Relaxed structures: Im-3m Na(110) on Pm-3m TiRe(100)

3 cells of Na(110) on 4 of TiRe(100), with [1-10] along [010]; the film is strained by +4.7% and −1.3% in the plane and −0.2% along its normal. The learned potential PET-MAD placed the film on the substrate, for up to three pairs of terminations. DFT then relaxed up to 6 Å on each side of the interface, with the rest of the substrate held and the rest of the film rigid, and the same atoms of each slab alone.

The interface (Na12Re16Ti16), relaxed in r2SCAN+rVV10:
44
Lattice="-6.1938 0 0 -3.0969 -6.1938 0 0 0 35.84" pbc="T T F"
Ti -9.288 -6.193 6.877
Ti -6.191 -6.193 6.877
Ti -6.191 -3.096 6.877
Ti -3.094 -3.096 6.877
Re -7.742 -4.646 8.24
Re -4.645 -4.646 8.24
Re -4.645 -1.549 8.24
Re -1.548 -1.549 8.24
Ti -6.192 -6.19 9.881
Ti -3.095 -6.19 9.881
Ti -6.192 -3.093 9.881
Ti -3.095 -3.093 9.881
Re -7.742 -4.645 11.407
Re -4.645 -4.645 11.407
Re -4.645 -1.548 11.407
Re -1.548 -1.548 11.407
Ti -6.195 -3.079 12.938
Ti -3.097 -3.115 12.938
Ti -3.097 -0.001 12.955
Ti 0 0 12.971
Re -7.728 -4.678 14.524
Re -4.656 -4.68 14.521
Re -4.635 -1.515 14.521
Re -1.563 -1.516 14.523
Ti -3.098 -3.179 15.905
Ti -6.194 -3.015 15.905
Ti -3.097 0 16.055
Ti 0 0 16.237
Re -7.429 -4.332 17.599
Re -4.948 -4.338 17.597
Re -4.343 -1.861 17.597
Re -1.861 -1.857 17.599
Na -6.191 -6.192 19.93
Na -3.095 -3.976 20.062
Na -6.194 -2.203 20.061
Na -9.154 -6.186 23.15
Na -6.059 -4.142 23.15
Na -2.959 -2.034 23.153
Na -6.03 -6.185 26.164
Na -2.933 -4.12 26.164
Na -6.03 -2.056 26.164
Na -9.127 -6.181 29.113
Na -6.03 -4.116 29.113
Na -2.933 -2.052 29.113

The strained slab of Im-3m Na(110) alone (Na12), relaxed in r2SCAN+rVV10:
12
Lattice="-6.1938 0 0 -3.0969 -6.1938 0 0 0 22.4" pbc="T T F"
Na -6.022 -6.184 6.796
Na -2.919 -4.115 6.813
Na -6.028 -2.054 6.789
Na -9.107 -6.191 9.708
Na -6.011 -4.118 9.704
Na -2.916 -2.048 9.712
Na -6.03 -6.183 12.662
Na -2.933 -4.118 12.662
Na -6.03 -2.054 12.662
Na -9.127 -6.179 15.611
Na -6.03 -4.114 15.611
Na -2.933 -2.05 15.611

The interface (Na12Re16Ti16), relaxed in r2SCAN+rVV10:
44
Lattice="-6.1938 0 0 -3.0969 -6.1938 0 0 0 35.84" pbc="T T F"
Re -7.739 -4.642 6.818
Re -4.642 -4.642 6.818
Re -4.642 -1.545 6.818
Re -1.545 -1.545 6.818
Ti -6.193 -6.191 8.189
Ti -3.096 -6.191 8.189
Ti -6.193 -3.094 8.189
Ti -3.096 -3.094 8.189
Re -7.743 -4.644 9.729
Re -4.646 -4.644 9.729
Re -4.646 -1.547 9.729
Re -1.55 -1.547 9.729
Ti -6.195 -6.192 11.284
Ti -3.098 -6.192 11.284
Ti -6.195 -3.095 11.284
Ti -3.098 -3.095 11.284
Re -7.743 -4.644 12.815
Re -4.646 -4.644 12.813
Re -4.646 -1.547 12.814
Re -1.549 -1.548 12.813
Ti -6.193 -6.193 14.355
Ti -3.096 -6.193 14.355
Ti -6.193 -3.096 14.355
Ti -3.096 -3.097 14.355
Re -7.741 -4.644 15.974
Re -4.645 -4.646 15.97
Re -4.644 -1.55 15.971
Re -1.548 -1.545 15.97
Ti -6.198 -3.095 17.344
Ti -3.093 -3.095 17.344
Ti -6.184 0 17.348
Ti -3.104 -0.001 17.348
Na -7.736 -4.459 20.184
Na -4.638 -2.155 20.232
Na -1.542 -0.371 20.325
Na -4.649 -4.377 23.189
Na -1.552 -2.364 23.255
Na -4.649 -0.254 23.268
Na -7.778 -4.397 26.25
Na -4.681 -2.332 26.25
Na -1.584 -0.268 26.25
Na -4.681 -4.393 29.199
Na -1.584 -2.328 29.199
Na -4.681 -0.264 29.199
